Relaxed surfaces of Mg3GaN (Pm-3m)

Miller indices refer to the conventional cell with roughly a = 4.3 Å. A slab's termination, or an adsorbate's site, needn't be the most stable one. Unless it was free, the lattice is the bulk crystal's, which may come from another functional.

A (100) slab (2 Ga, 6 Mg and 2 N atoms), relaxed in r2SCAN with the first 5 atoms held:
10
Lattice="4.2591 0 0 0 4.2591 0 0 0 20.7087" pbc="T T F"
N 2.13 2.13 5.901
Mg 2.13 0 5.977
Mg 0 2.13 5.977
Ga 0 0 8.04
Mg 2.13 2.13 8.04
Mg 2.13 0 10.132
Mg 0 2.13 10.132
N 2.13 2.13 10.189
Ga 0 0 12.297
Mg 2.13 2.13 12.314

A (100) slab (2 Ga, 6 Mg and 2 N atoms), relaxed in r2SCAN with the first 5 atoms held:
10
Lattice="4.2591 0 0 0 4.2591 0 0 0 20.7087" pbc="T T F"
Ga 0 0 5.903
Mg 2.13 2.13 5.892
Mg 2.13 0 8.04
Mg 0 2.13 8.04
N 2.13 2.13 8.04
Ga 0 0 10.181
Mg 2.13 2.13 10.159
Mg 2.13 0 12.232
Mg 0 2.13 12.232
N 2.13 2.13 12.304

A (100) slab with Cl added as an adsorbate (1 Cl, 4 Ga, 12 Mg and 4 N atoms), relaxed in r2SCAN with the first 10 atoms held:
21
Lattice="4.2591 4.2591 0 -4.2591 4.2591 0 0 0 20.7087" pbc="T T F"
Ga 0 0 5.903
Mg -2.13 2.13 5.892
Mg 2.13 2.13 5.892
Ga 0 4.259 5.903
N -2.13 2.13 8.04
Mg 0 2.13 8.04
N 2.13 2.13 8.04
Mg -2.13 4.259 8.04
Mg 2.13 4.259 8.04
Mg 0 6.389 8.04
Ga 0 4.259 10.05
Ga 0 0 10.21
Mg -2.13 2.13 10.189
Mg 2.13 2.13 10.189
N -2.13 2.13 12.273
N 2.13 2.13 12.273
Mg 0 2.152 12.363
Mg -2.107 4.259 12.363
Mg 2.107 4.259 12.363
Mg 0 6.366 12.363
Cl 0 4.259 13.928
